Relaxed structures from a DFT study of the hcp Ru(0001) / 12 atomic planes of O-terminated rutile RuO2(100) / hcp Ru(0001) junction

They can include metastable forms and reference structures, such as a clean host or a free molecule. Learned potentials proposed many of the starting structures, and made any amorphous part.

The stack (O40Ru140), relaxed in r2SCAN under constraints:
180
Lattice="4.6161 0 0 0 15.9942 0 0 0 42" pbc="T T F"
Ru 1.539 0 6.5
Ru 3.847 1.333 6.5
Ru 1.539 2.666 6.5
Ru 3.847 3.999 6.5
Ru 1.539 5.331 6.5
Ru 3.847 6.664 6.5
Ru 1.539 7.997 6.5
Ru 3.847 9.33 6.5
Ru 1.539 10.663 6.5
Ru 3.847 11.996 6.5
Ru 1.539 13.329 6.5
Ru 3.847 14.661 6.5
Ru 0 0 8.648
Ru 2.308 1.333 8.648
Ru 0 2.666 8.648
Ru 2.308 3.999 8.648
Ru 0 5.331 8.648
Ru 2.308 6.664 8.648
Ru 0 7.997 8.648
Ru 2.308 9.33 8.648
Ru 0 10.663 8.648
Ru 2.308 11.996 8.648
Ru 0 13.329 8.648
Ru 2.308 14.661 8.648
Ru 3.831 1.33 10.791
Ru 1.539 2.667 10.761
Ru 3.831 4 10.791
Ru 1.541 5.335 10.763
Ru 3.835 6.663 10.807
Ru 1.545 7.995 10.783
Ru 3.845 9.326 10.823
Ru 1.546 10.664 10.788
Ru 3.844 11.998 10.823
Ru 1.546 13.333 10.782
Ru 3.835 14.661 10.808
Ru 1.541 15.992 10.764
Ru 0.009 0.011 12.916
Ru 2.312 1.324 12.947
Ru 0.017 2.664 12.881
Ru 2.312 4.01 12.947
Ru 0.01 5.317 12.917
Ru 2.312 6.666 12.98
Ru 0.004 7.98 12.958
Ru 2.308 9.329 12.965
Ru 4.61 10.662 12.977
Ru 2.308 11.996 12.968
Ru 0.003 13.343 12.956
Ru 2.311 14.659 12.981
Ru 3.791 1.337 15.017
Ru 1.57 2.667 15.027
Ru 3.791 3.987 15.018
Ru 1.606 8.029 15.043
Ru 1.647 10.661 15.009
Ru 1.603 13.294 15.045
Ru 1.557 5.351 15.071
Ru 3.849 6.646 15.11
Ru 3.873 9.324 15.149
Ru 3.849 14.676 15.111
Ru 1.555 15.975 15.071
Ru 3.873 11.998 15.151
O 0.125 2.663 16.458
O 0.299 5.899 16.677
O 0.489 9.029 16.686
O 0.486 12.307 16.689
O 0.297 15.428 16.68
Ru 3.857 1.005 17.507
Ru 3.86 4.327 17.505
Ru 3.95 7.541 17.511
Ru 3.997 10.666 17.494
Ru 3.944 13.789 17.514
O 2.944 2.666 18.222
O 2.994 5.911 18.249
O 3.032 9.105 18.26
O 3.028 12.225 18.264
O 2.987 15.418 18.256
O 0.723 4.266 18.75
O 0.716 1.069 18.755
O 0.738 7.48 18.823
O 0.741 10.664 18.845
O 0.728 13.85 18.828
Ru 1.583 2.667 19.587
Ru 1.598 5.871 19.615
Ru 1.619 9.075 19.649
Ru 1.611 12.255 19.649
Ru 1.588 15.457 19.617
O 2.466 4.259 20.445
O 2.459 1.073 20.456
O 2.486 7.466 20.473
O 2.494 10.666 20.505
O 2.471 13.865 20.488
O 0.154 2.671 20.896
O 0.166 5.865 20.906
O 0.184 9.068 20.942
O 0.167 12.262 20.942
O 0.15 15.456 20.913
Ru 3.903 4.273 21.747
Ru 3.898 1.058 21.762
Ru 3.919 7.462 21.765
Ru 3.928 10.67 21.804
Ru 3.904 13.861 21.772
O 3.037 2.665 22.577
O 3.036 5.866 22.563
O 3.049 9.065 22.597
O 3.049 15.454 22.637
O 3.071 12.279 22.675
O 0.676 1.103 23.089
O 0.699 4.312 23.123
O 0.719 7.445 23.147
O 0.714 13.823 23.096
O 0.692 10.637 23.17
Ru 1.596 2.72 23.848
Ru 1.571 15.424 23.85
Ru 1.666 5.88 23.906
Ru 1.64 9.014 23.906
Ru 1.601 12.275 23.929
O 2.474 1.11 24.736
O 2.704 4.213 24.7
O 2.791 7.496 24.733
O 2.609 10.651 24.725
O 4.591 15.298 25.162
Ru 3.752 0.708 26.323
Ru 1.508 1.992 26.313
Ru 1.515 4.635 26.257
Ru 1.514 7.301 26.255
Ru 1.512 9.963 26.283
Ru 3.798 11.287 26.341
Ru 3.735 13.873 26.31
Ru 3.838 3.34 26.357
Ru 3.907 5.975 26.393
Ru 3.879 8.599 26.366
Ru 1.522 12.614 26.37
Ru 1.506 15.268 26.432
Ru 4.583 1.967 28.411
Ru 4.579 4.634 28.432
Ru 2.262 5.961 28.426
Ru 4.577 7.3 28.437
Ru 2.269 8.647 28.443
Ru 4.583 9.966 28.417
Ru 4.576 12.628 28.437
Ru 2.289 0.625 28.488
Ru 2.273 3.285 28.469
Ru 2.286 11.307 28.496
Ru 2.293 13.96 28.472
Ru 4.566 15.291 28.509
Ru 3.808 0.639 30.632
Ru 1.493 1.969 30.612
Ru 3.818 3.295 30.628
Ru 1.498 4.63 30.584
Ru 3.818 5.965 30.615
Ru 1.501 7.3 30.578
Ru 3.82 8.638 30.618
Ru 1.495 9.965 30.596
Ru 3.819 11.3 30.625
Ru 1.495 12.63 30.621
Ru 3.805 13.96 30.63
Ru 1.49 15.295 30.644
Ru 2.273 0.635 32.755
Ru 4.581 1.968 32.755
Ru 2.273 3.3 32.755
Ru 4.581 4.633 32.755
Ru 2.273 5.966 32.755
Ru 4.581 7.299 32.755
Ru 2.273 8.632 32.755
Ru 4.581 9.965 32.755
Ru 2.273 11.298 32.755
Ru 4.581 12.63 32.755
Ru 2.273 13.963 32.755
Ru 4.581 15.296 32.755
Ru 3.811 0.635 34.903
Ru 1.503 1.968 34.903
Ru 3.811 3.3 34.903
Ru 1.503 4.633 34.903
Ru 3.811 5.966 34.903
Ru 1.503 7.299 34.903
Ru 3.811 8.632 34.903
Ru 1.503 9.965 34.903
Ru 3.811 11.298 34.903
Ru 1.503 12.63 34.903
Ru 3.811 13.963 34.903
Ru 1.503 15.296 34.903

The stack (O40Ru140), relaxed in r2SCAN under constraints:
180
Lattice="4.6161 0 0 0 15.9942 0 0 0 42" pbc="T T F"
Ru 1.539 0 6.5
Ru 3.847 1.333 6.5
Ru 1.539 2.666 6.5
Ru 3.847 3.999 6.5
Ru 1.539 5.331 6.5
Ru 3.847 6.664 6.5
Ru 1.539 7.997 6.5
Ru 3.847 9.33 6.5
Ru 1.539 10.663 6.5
Ru 3.847 11.996 6.5
Ru 1.539 13.329 6.5
Ru 3.847 14.661 6.5
Ru 0 0 8.648
Ru 2.308 1.333 8.648
Ru 0 2.666 8.648
Ru 2.308 3.999 8.648
Ru 0 5.331 8.648
Ru 2.308 6.664 8.648
Ru 0 7.997 8.648
Ru 2.308 9.33 8.648
Ru 0 10.663 8.648
Ru 2.308 11.996 8.648
Ru 0 13.329 8.648
Ru 2.308 14.661 8.648
Ru 3.845 1.326 10.786
Ru 1.542 2.657 10.796
Ru 3.851 3.993 10.787
Ru 1.547 5.33 10.801
Ru 3.852 6.671 10.787
Ru 1.542 8.004 10.797
Ru 3.845 9.338 10.787
Ru 1.53 10.666 10.793
Ru 3.838 11.998 10.776
Ru 1.523 13.328 10.795
Ru 3.837 14.661 10.775
Ru 1.53 15.99 10.792
Ru 0.009 0.002 12.949
Ru 0.019 2.668 12.944
Ru 2.298 3.995 12.95
Ru 0.02 5.331 12.914
Ru 2.298 6.665 12.949
Ru 0.019 7.994 12.948
Ru 0.009 10.661 12.95
Ru 2.304 11.993 12.942
Ru 2.305 14.662 12.943
Ru 2.299 1.325 12.963
Ru 2.299 9.335 12.961
Ru 4.615 13.329 12.956
Ru 3.943 4.012 14.988
Ru 3.941 6.645 14.992
Ru 1.459 13.325 15.013
Ru 3.87 1.388 15.063
Ru 1.57 2.646 15.104
Ru 1.585 5.333 15.092
Ru 1.572 8.017 15.104
Ru 3.869 9.272 15.065
Ru 1.516 10.689 15.072
Ru 3.871 11.966 15.109
Ru 3.873 14.69 15.109
Ru 1.51 15.966 15.072
O 2.995 5.336 16.588
O 2.888 2.143 16.686
O 2.889 8.522 16.69
O 2.698 11.652 16.666
O 2.694 14.995 16.662
Ru 3.863 0.48 17.472
Ru 3.943 3.702 17.504
Ru 3.943 6.965 17.509
Ru 3.863 10.18 17.481
Ru 3.795 13.325 17.455
O 0.208 2.099 18.235
O 0.248 5.333 18.241
O 0.21 8.564 18.245
O 0.152 11.765 18.227
O 0.149 14.887 18.22
O 2.456 0.525 18.795
O 2.472 3.736 18.76
O 2.473 6.931 18.765
O 2.458 10.135 18.806
O 2.433 13.322 18.805
Ru 1.598 2.127 19.602
Ru 1.615 5.333 19.593
Ru 1.601 8.536 19.611
Ru 1.564 11.729 19.62
Ru 1.564 14.919 19.609
O 0.703 0.537 20.445
O 0.733 3.731 20.45
O 0.739 6.931 20.459
O 0.702 10.125 20.469
O 0.684 13.323 20.454
O 3.029 2.132 20.899
O 3.053 5.342 20.897
O 3.04 8.53 20.911
O 2.997 11.719 20.917
O 2.999 14.925 20.899
Ru 3.886 0.524 21.74
Ru 3.871 13.327 21.749
Ru 3.91 3.745 21.754
Ru 3.921 6.935 21.752
Ru 3.885 10.122 21.777
O 0.145 2.132 22.571
O 0.152 5.343 22.619
O 0.134 8.519 22.647
O 0.138 11.727 22.573
O 0.136 14.922 22.553
O 2.477 0.485 23.116
O 2.515 3.698 23.08
O 2.492 6.973 23.074
O 2.503 10.155 23.145
O 2.461 13.347 23.132
Ru 1.589 2.082 23.838
Ru 1.626 5.376 23.834
Ru 1.598 8.515 23.909
Ru 1.547 11.773 23.885
Ru 1.511 14.911 23.893
O 0.48 0.589 24.688
O 0.717 3.698 24.723
O 0.584 10.136 24.705
O 0.397 13.285 24.716
O 3.216 5.499 25.148
Ru 1.671 0.165 26.244
Ru 1.671 13.493 26.241
Ru 3.964 1.461 26.341
Ru 1.679 2.809 26.299
Ru 4.052 4.093 26.308
Ru 4.069 6.923 26.295
Ru 4.006 9.507 26.323
Ru 1.675 10.832 26.265
Ru 3.924 12.196 26.349
Ru 1.682 5.527 26.418
Ru 1.665 8.179 26.353
Ru 3.895 14.82 26.378
Ru 3.224 0.166 28.418
Ru 3.219 2.833 28.396
Ru 3.226 8.167 28.421
Ru 3.22 10.829 28.401
Ru 0.917 12.148 28.427
Ru 3.225 13.494 28.423
Ru 0.925 14.833 28.411
Ru 0.914 1.515 28.455
Ru 0.898 4.175 28.473
Ru 3.237 5.503 28.494
Ru 0.894 6.835 28.457
Ru 0.9 9.488 28.48
Ru 1.688 0.17 30.569
Ru 3.985 1.506 30.613
Ru 1.693 2.832 30.598
Ru 3.994 4.161 30.617
Ru 1.697 5.5 30.629
Ru 3.997 6.836 30.614
Ru 1.692 8.165 30.606
Ru 3.983 9.495 30.61
Ru 1.692 10.83 30.58
Ru 3.983 12.157 30.603
Ru 1.686 13.494 30.563
Ru 3.984 14.829 30.599
Ru 3.222 0.167 32.74
Ru 0.914 1.5 32.74
Ru 3.222 2.833 32.74
Ru 0.914 4.166 32.74
Ru 3.222 5.499 32.74
Ru 0.914 6.831 32.74
Ru 3.222 8.164 32.74
Ru 0.914 9.497 32.74
Ru 3.222 10.83 32.74
Ru 0.914 12.163 32.74
Ru 3.222 13.496 32.74
Ru 0.914 14.828 32.74
Ru 1.683 0.167 34.888
Ru 3.991 1.5 34.888
Ru 1.683 2.833 34.888
Ru 3.991 4.166 34.888
Ru 1.683 5.499 34.888
Ru 3.991 6.831 34.888
Ru 1.683 8.164 34.888
Ru 3.991 9.497 34.888
Ru 1.683 10.83 34.888
Ru 3.991 12.163 34.888
Ru 1.683 13.496 34.888
Ru 3.991 14.828 34.888

The stack (O40Ru140), relaxed in r2SCAN under constraints:
180
Lattice="4.6161 0 0 0 15.9942 0 0 0 42" pbc="T T F"
Ru 3.855 0.807 6.5
Ru 1.547 2.139 6.5
Ru 3.855 3.472 6.5
Ru 1.547 4.805 6.5
Ru 3.855 6.138 6.5
Ru 1.547 7.471 6.5
Ru 3.855 8.804 6.5
Ru 1.547 10.137 6.5
Ru 3.855 11.469 6.5
Ru 1.547 12.802 6.5
Ru 3.855 14.135 6.5
Ru 1.547 15.468 6.5
Ru 2.317 0.807 8.648
Ru 0.009 2.139 8.648
Ru 2.317 3.472 8.648
Ru 0.009 4.805 8.648
Ru 2.317 6.138 8.648
Ru 0.009 7.471 8.648
Ru 2.317 8.804 8.648
Ru 0.009 10.137 8.648
Ru 2.317 11.469 8.648
Ru 0.009 12.802 8.648
Ru 2.317 14.135 8.648
Ru 0.009 15.468 8.648
Ru 3.861 0.804 10.782
Ru 1.544 2.135 10.823
Ru 3.863 3.473 10.788
Ru 1.544 4.807 10.823
Ru 3.863 6.142 10.782
Ru 1.535 7.471 10.808
Ru 3.857 8.802 10.764
Ru 1.531 10.134 10.792
Ru 3.855 11.471 10.762
Ru 1.53 12.804 10.792
Ru 3.856 14.139 10.764
Ru 1.535 15.467 10.807
Ru 2.325 8.816 12.916
Ru 0.01 10.128 12.946
Ru 2.331 11.469 12.882
Ru 0.01 12.814 12.947
Ru 2.324 14.121 12.918
Ru 2.319 0.788 12.958
Ru 0.008 2.138 12.966
Ru 2.31 3.471 12.977
Ru 0.008 4.806 12.966
Ru 2.318 6.154 12.955
Ru 0.011 7.47 12.979
Ru 0.011 15.47 12.981
Ru 3.918 0.84 15.045
Ru 3.962 3.473 15.009
Ru 3.92 6.103 15.042
Ru 1.486 10.142 15.021
Ru 3.884 11.471 15.029
Ru 1.486 12.79 15.021
Ru 1.572 2.134 15.147
Ru 1.572 4.809 15.147
Ru 1.547 7.485 15.112
Ru 3.873 8.785 15.07
Ru 3.871 14.155 15.073
Ru 1.544 15.449 15.114
O 2.443 11.466 16.462
O 2.802 1.813 16.685
O 2.813 5.107 16.68
O 2.619 8.241 16.676
O 2.61 14.688 16.679
Ru 1.649 0.334 17.517
Ru 1.708 3.464 17.486
Ru 1.66 6.595 17.51
Ru 1.565 9.808 17.513
Ru 1.558 13.119 17.516
O 0.747 5.028 18.249
O 0.645 11.463 18.237
O 0.739 1.902 18.256
O 0.701 8.223 18.254
O 0.689 14.7 18.266
O 3.052 0.27 18.829
O 3.072 3.463 18.833
O 3.066 6.658 18.817
O 3.04 9.87 18.761
O 3.031 13.059 18.767
Ru 3.941 1.868 19.642
Ru 3.95 5.058 19.633
Ru 3.92 8.265 19.619
Ru 3.896 11.466 19.602
Ru 3.905 14.659 19.631
O 0.181 0.256 20.484
O 0.208 3.462 20.478
O 0.198 6.671 20.465
O 0.165 9.873 20.461
O 0.159 13.056 20.474
O 2.506 1.858 20.933
O 2.516 5.067 20.921
O 2.489 8.273 20.915
O 2.467 11.467 20.924
O 2.473 14.65 20.938
Ru 1.612 0.264 21.78
Ru 1.642 3.471 21.766
Ru 1.633 6.661 21.756
Ru 1.597 9.864 21.768
Ru 1.588 13.058 21.797
O 0.758 1.871 22.582
O 0.764 5.067 22.565
O 0.744 8.26 22.569
O 0.723 11.465 22.631
O 0.731 14.654 22.637
O 3.009 0.306 23.144
O 3.055 3.502 23.15
O 3.046 6.628 23.142
O 2.996 9.823 23.134
O 2.952 13.059 23.162
Ru 3.967 1.934 23.89
Ru 4.016 5.066 23.912
Ru 3.958 8.196 23.88
Ru 3.867 11.404 23.883
Ru 3.872 14.715 23.886
O 0.311 0.287 24.723
O 0.504 3.423 24.719
O 0.495 6.718 24.712
O 0.304 9.835 24.718
O 0.136 13.055 24.936
Ru 3.881 6.393 26.249
Ru 3.855 1.04 26.287
Ru 3.882 3.718 26.253
Ru 3.854 9.072 26.285
Ru 1.563 10.371 26.327
Ru 1.567 15.74 26.327
Ru 1.614 2.425 26.356
Ru 1.655 5.055 26.39
Ru 1.61 7.688 26.353
Ru 3.795 11.727 26.378
Ru 1.577 13.056 26.37
Ru 3.796 14.375 26.376
Ru 2.32 1.06 28.419
Ru 0.012 2.374 28.44
Ru 2.317 3.724 28.434
Ru 0.003 5.058 28.421
Ru 2.317 6.391 28.43
Ru 0.012 7.74 28.442
Ru 2.32 9.054 28.417
Ru 0.018 10.401 28.481
Ru 2.32 11.713 28.451
Ru 0.024 13.053 28.516
Ru 2.32 14.398 28.451
Ru 0.018 15.706 28.48
Ru 3.845 1.058 30.591
Ru 1.555 2.39 30.615
Ru 3.854 3.721 30.575
Ru 1.556 5.059 30.61
Ru 3.853 6.393 30.575
Ru 1.555 7.728 30.616
Ru 3.844 9.056 30.589
Ru 1.55 10.387 30.634
Ru 3.84 11.719 30.606
Ru 1.548 13.056 30.636
Ru 3.84 14.39 30.606
Ru 1.55 15.724 30.635
Ru 2.318 1.059 32.75
Ru 0.01 2.392 32.75
Ru 2.318 3.725 32.75
Ru 0.01 5.058 32.75
Ru 2.318 6.391 32.75
Ru 0.01 7.723 32.75
Ru 2.318 9.056 32.75
Ru 0.01 10.389 32.75
Ru 2.318 11.722 32.75
Ru 0.01 13.055 32.75
Ru 2.318 14.388 32.75
Ru 0.01 15.721 32.75
Ru 3.856 1.059 34.898
Ru 1.548 2.392 34.898
Ru 3.856 3.725 34.898
Ru 1.548 5.058 34.898
Ru 3.856 6.391 34.898
Ru 1.548 7.723 34.898
Ru 3.856 9.056 34.898
Ru 1.548 10.389 34.898
Ru 3.856 11.722 34.898
Ru 1.548 13.055 34.898
Ru 3.856 14.388 34.898
Ru 1.548 15.721 34.898

The stack (O40Ru133), relaxed in r2SCAN under constraints:
173
Lattice="4.6161 0 0 0 15.9942 0 0 0 42" pbc="T T F"
Ru 1.539 0 6.5
Ru 3.847 1.333 6.5
Ru 1.539 2.666 6.5
Ru 3.847 3.999 6.5
Ru 1.539 5.331 6.5
Ru 3.847 6.664 6.5
Ru 1.539 7.997 6.5
Ru 3.847 9.33 6.5
Ru 1.539 10.663 6.5
Ru 3.847 11.996 6.5
Ru 1.539 13.329 6.5
Ru 3.847 14.661 6.5
Ru 0 0 8.648
Ru 2.308 1.333 8.648
Ru 0 2.666 8.648
Ru 2.308 3.999 8.648
Ru 0 5.331 8.648
Ru 2.308 6.664 8.648
Ru 0 7.997 8.648
Ru 2.308 9.33 8.648
Ru 0 10.663 8.648
Ru 2.308 11.996 8.648
Ru 0 13.329 8.648
Ru 2.308 14.661 8.648
Ru 3.842 1.329 10.792
Ru 1.547 2.656 10.778
Ru 3.845 3.995 10.815
Ru 1.547 5.338 10.776
Ru 3.842 6.666 10.785
Ru 1.543 8.001 10.772
Ru 3.837 9.341 10.766
Ru 1.538 10.677 10.8
Ru 3.846 12 10.798
Ru 1.538 13.321 10.805
Ru 3.837 14.655 10.775
Ru 1.54 15.992 10.779
Ru 4.609 2.656 12.939
Ru 2.3 3.995 12.941
Ru 4.606 5.336 12.931
Ru 0.014 8.012 12.913
Ru 2.303 9.333 12.907
Ru 2.307 14.664 12.925
Ru 0.016 15.983 12.938
Ru 2.311 1.33 12.984
Ru 2.306 6.662 12.963
Ru 0.03 10.664 12.96
Ru 2.299 11.998 13.022
Ru 0.031 13.338 12.978
Ru 1.595 2.701 15.011
Ru 1.603 5.31 14.997
Ru 3.864 9.333 15.003
Ru 3.872 14.662 15.038
Ru 1.493 0.102 15.088
Ru 3.865 1.379 15.101
Ru 3.832 3.999 15.131
Ru 3.867 6.626 15.065
Ru 1.486 7.897 15.052
Ru 3.91 12.003 15.076
Ru 1.485 10.737 15.155
Ru 1.496 13.262 15.169
O 2.327 9.245 16.25
O 2.348 14.755 16.294
O 0.516 3.936 16.645
O 0.281 0.684 16.693
O 0.295 7.287 16.653
Ru 4.007 5.581 17.438
Ru 4.01 2.368 17.501
Ru 3.963 8.938 17.535
Ru 4.026 12.043 17.512
Ru 3.97 15.059 17.619
O 3.106 3.975 18.218
O 3.084 7.177 18.204
O 3.081 0.785 18.322
O 3.134 10.499 18.357
O 3.122 13.533 18.448
O 0.821 5.586 18.717
O 0.84 8.859 18.704
O 0.822 2.326 18.798
O 0.86 12.055 18.788
O 0.835 15.15 18.842
Ru 1.673 7.209 19.524
Ru 1.678 3.971 19.572
Ru 1.67 10.444 19.638
Ru 1.694 0.76 19.689
Ru 1.676 13.591 19.766
O 2.523 5.586 20.366
O 2.511 8.802 20.401
O 2.55 2.395 20.467
O 2.521 12.006 20.595
O 2.578 15.183 20.636
O 0.214 7.188 20.782
O 0.238 3.972 20.854
O 0.209 10.404 20.873
O 0.255 0.778 21.017
O 0.257 13.623 21.086
Ru 3.957 5.59 21.615
Ru 3.954 8.772 21.636
Ru 3.97 2.399 21.753
Ru 4.004 11.978 21.829
Ru 3.997 15.23 21.94
O 3.148 7.173 22.5
O 3.158 4.02 22.551
O 3.183 10.339 22.599
O 3.103 0.868 22.72
O 3.298 13.588 23.02
O 0.719 5.626 23.074
O 0.719 8.695 23.077
O 0.747 2.45 23.238
O 0.804 11.836 23.226
O 0.959 15.165 23.734
Ru 1.781 4.129 23.908
Ru 1.762 7.163 23.865
Ru 1.775 10.172 23.921
Ru 1.874 0.939 24.265
Ru 1.879 13.337 24.452
O 2.791 2.684 24.923
O 2.747 5.675 24.873
O 2.743 8.642 24.893
Ru 0.059 5.742 25.043
O 2.734 11.583 24.99
Ru 4.215 14.208 24.959
Ru 0.094 2.861 25.11
Ru 0.055 8.591 25.053
Ru 0.052 11.462 25.077
O 3.286 0.04 25.183
Ru 2.942 3.12 27.032
Ru 2.934 5.824 27.005
Ru 2.923 8.533 27.016
Ru 2.944 0.462 27.083
Ru 0.697 1.776 27.15
Ru 0.7 4.483 27.103
Ru 0.7 7.176 27.078
Ru 0.691 9.899 27.094
Ru 2.921 11.225 27.059
Ru 0.667 12.625 27.108
Ru 2.884 13.868 27.085
Ru 0.666 15.223 27.127
Ru 4.507 0.52 29.226
Ru 2.215 1.863 29.229
Ru 4.525 3.188 29.214
Ru 2.229 4.517 29.163
Ru 4.536 5.852 29.196
Ru 2.228 7.183 29.152
Ru 4.533 8.524 29.194
Ru 2.218 9.849 29.166
Ru 4.523 11.196 29.209
Ru 2.207 12.52 29.205
Ru 4.512 13.869 29.229
Ru 2.201 15.188 29.238
Ru 2.981 0.526 31.347
Ru 0.673 1.858 31.347
Ru 2.981 3.191 31.347
Ru 0.673 4.524 31.347
Ru 2.981 5.857 31.347
Ru 0.673 7.19 31.347
Ru 2.981 8.523 31.347
Ru 0.673 9.855 31.347
Ru 2.981 11.188 31.347
Ru 0.673 12.521 31.347
Ru 2.981 13.854 31.347
Ru 0.673 15.187 31.347
Ru 4.52 0.526 33.495
Ru 2.212 1.858 33.495
Ru 4.52 3.191 33.495
Ru 2.212 4.524 33.495
Ru 4.52 5.857 33.495
Ru 2.212 7.19 33.495
Ru 4.52 8.523 33.495
Ru 2.212 9.855 33.495
Ru 4.52 11.188 33.495
Ru 2.212 12.521 33.495
Ru 4.52 13.854 33.495
Ru 2.212 15.187 33.495

The stack (O40Ru126), relaxed in r2SCAN under constraints:
166
Lattice="4.6161 0 0 0 15.9942 0 0 0 42" pbc="T T F"
Ru 1.539 0 6.5
Ru 3.847 1.333 6.5
Ru 1.539 2.666 6.5
Ru 3.847 3.999 6.5
Ru 1.539 5.331 6.5
Ru 3.847 6.664 6.5
Ru 1.539 7.997 6.5
Ru 3.847 9.33 6.5
Ru 1.539 10.663 6.5
Ru 3.847 11.996 6.5
Ru 1.539 13.329 6.5
Ru 3.847 14.661 6.5
Ru 0 0 8.648
Ru 2.308 1.333 8.648
Ru 0 2.666 8.648
Ru 2.308 3.999 8.648
Ru 0 5.331 8.648
Ru 2.308 6.664 8.648
Ru 0 7.997 8.648
Ru 2.308 9.33 8.648
Ru 0 10.663 8.648
Ru 2.308 11.996 8.648
Ru 0 13.329 8.648
Ru 2.308 14.661 8.648
Ru 1.545 0.002 10.786
Ru 3.85 1.323 10.775
Ru 1.528 2.667 10.772
Ru 3.837 3.992 10.752
Ru 1.531 5.311 10.764
Ru 3.842 6.661 10.781
Ru 1.543 7.99 10.782
Ru 3.851 9.335 10.826
Ru 1.551 10.663 10.801
Ru 3.862 12.002 10.845
Ru 1.554 13.335 10.801
Ru 3.865 14.667 10.84
Ru 2.337 1.414 12.862
Ru 4.584 2.719 12.903
Ru 2.301 3.96 12.867
Ru 4.514 5.308 12.907
Ru 2.297 6.559 12.867
Ru 4.549 7.952 12.926
Ru 2.322 9.285 12.9
Ru 2.334 12.016 12.918
Ru 2.337 14.703 12.899
Ru 4.583 0.063 12.98
Ru 4.553 10.65 12.977
Ru 4.572 13.359 13.003
O 0.268 3.105 14.824
Ru 1.74 0.317 14.914
Ru 1.667 7.705 14.895
Ru 1.683 10.598 14.929
Ru 1.202 4.927 15.033
O 4.349 7.565 14.984
Ru 1.702 13.442 14.971
O 4.435 0.465 15.103
O 4.368 10.557 15.102
O 4.392 13.517 15.139
Ru 3.489 5.81 15.52
Ru 3.497 2.2 15.772
Ru 3.395 9.001 16.032
Ru 3.397 12.028 16.144
Ru 3.423 15.037 16.148
O 2.565 3.962 16.276
O 2.44 7.324 16.724
O 2.365 0.693 16.809
O 0.293 5.548 16.943
O 2.352 10.485 16.892
O 2.336 13.551 16.959
O 0.116 2.24 17.317
O 0.19 8.839 17.346
O 0.157 12.035 17.524
O 0.175 15.139 17.537
Ru 1.024 3.894 18.028
Ru 1.009 7.181 18.099
Ru 0.995 0.745 18.335
Ru 0.968 10.403 18.327
Ru 0.986 13.579 18.46
O 1.88 5.53 18.813
O 1.9 2.365 19.004
O 1.828 8.758 19.027
O 1.851 11.966 19.212
O 4.209 3.95 19.322
O 4.157 7.151 19.333
O 1.919 15.182 19.279
O 4.149 10.373 19.562
O 4.224 0.74 19.683
O 4.184 13.581 19.75
Ru 3.284 5.557 20.115
Ru 3.277 8.727 20.246
Ru 3.337 2.39 20.32
Ru 3.289 11.948 20.462
Ru 3.331 15.147 20.596
O 2.455 7.099 21.046
O 2.49 4.009 21.069
O 2.482 10.291 21.225
O 2.42 13.506 21.388
O 2.595 0.834 21.556
O 0.007 5.625 21.62
O 0.043 8.68 21.692
O 0.09 2.532 21.775
O 0.08 11.884 21.909
Ru 1.101 4.168 22.439
Ru 1.081 7.132 22.434
O 0.283 15.186 22.351
Ru 1.089 10.182 22.557
Ru 1.19 13.405 22.922
Ru 1.214 1.029 23.024
Ru 3.547 0.151 23.549
O 2.065 2.788 23.545
O 2.073 5.663 23.471
O 2.058 8.603 23.473
Ru 3.995 5.716 23.625
O 2.092 11.651 23.553
Ru 4.001 2.877 23.653
Ru 3.988 8.556 23.65
Ru 4.009 11.441 23.749
O 2.618 14.324 23.8
Ru 2.23 3.095 25.64
Ru 2.233 5.778 25.6
Ru 2.239 8.485 25.607
Ru 2.238 11.193 25.647
Ru 2.184 0.457 25.673
Ru 4.586 1.707 25.697
Ru 4.614 4.424 25.69
Ru 0.006 7.13 25.676
Ru 0.005 9.824 25.708
Ru 2.238 13.858 25.674
Ru 4.577 15.102 25.724
Ru 4.615 12.549 25.761
Ru 1.531 7.131 27.75
Ru 3.812 0.455 27.824
Ru 1.509 1.801 27.793
Ru 3.826 3.127 27.804
Ru 1.521 4.467 27.761
Ru 3.835 5.796 27.792
Ru 3.838 8.465 27.797
Ru 1.531 9.798 27.764
Ru 3.824 11.132 27.816
Ru 1.515 12.457 27.835
Ru 3.806 13.805 27.83
Ru 1.501 15.125 27.83
Ru 2.281 0.468 29.945
Ru 4.589 1.801 29.945
Ru 2.281 3.134 29.945
Ru 4.589 4.467 29.945
Ru 2.281 5.8 29.945
Ru 4.589 7.132 29.945
Ru 2.281 8.465 29.945
Ru 4.589 9.798 29.945
Ru 2.281 11.131 29.945
Ru 4.589 12.464 29.945
Ru 2.281 13.797 29.945
Ru 4.589 15.13 29.945
Ru 3.819 0.468 32.093
Ru 1.511 1.801 32.093
Ru 3.819 3.134 32.093
Ru 1.511 4.467 32.093
Ru 3.819 5.8 32.093
Ru 1.511 7.132 32.093
Ru 3.819 8.465 32.093
Ru 1.511 9.798 32.093
Ru 3.819 11.131 32.093
Ru 1.511 12.464 32.093
Ru 3.819 13.797 32.093
Ru 1.511 15.13 32.093
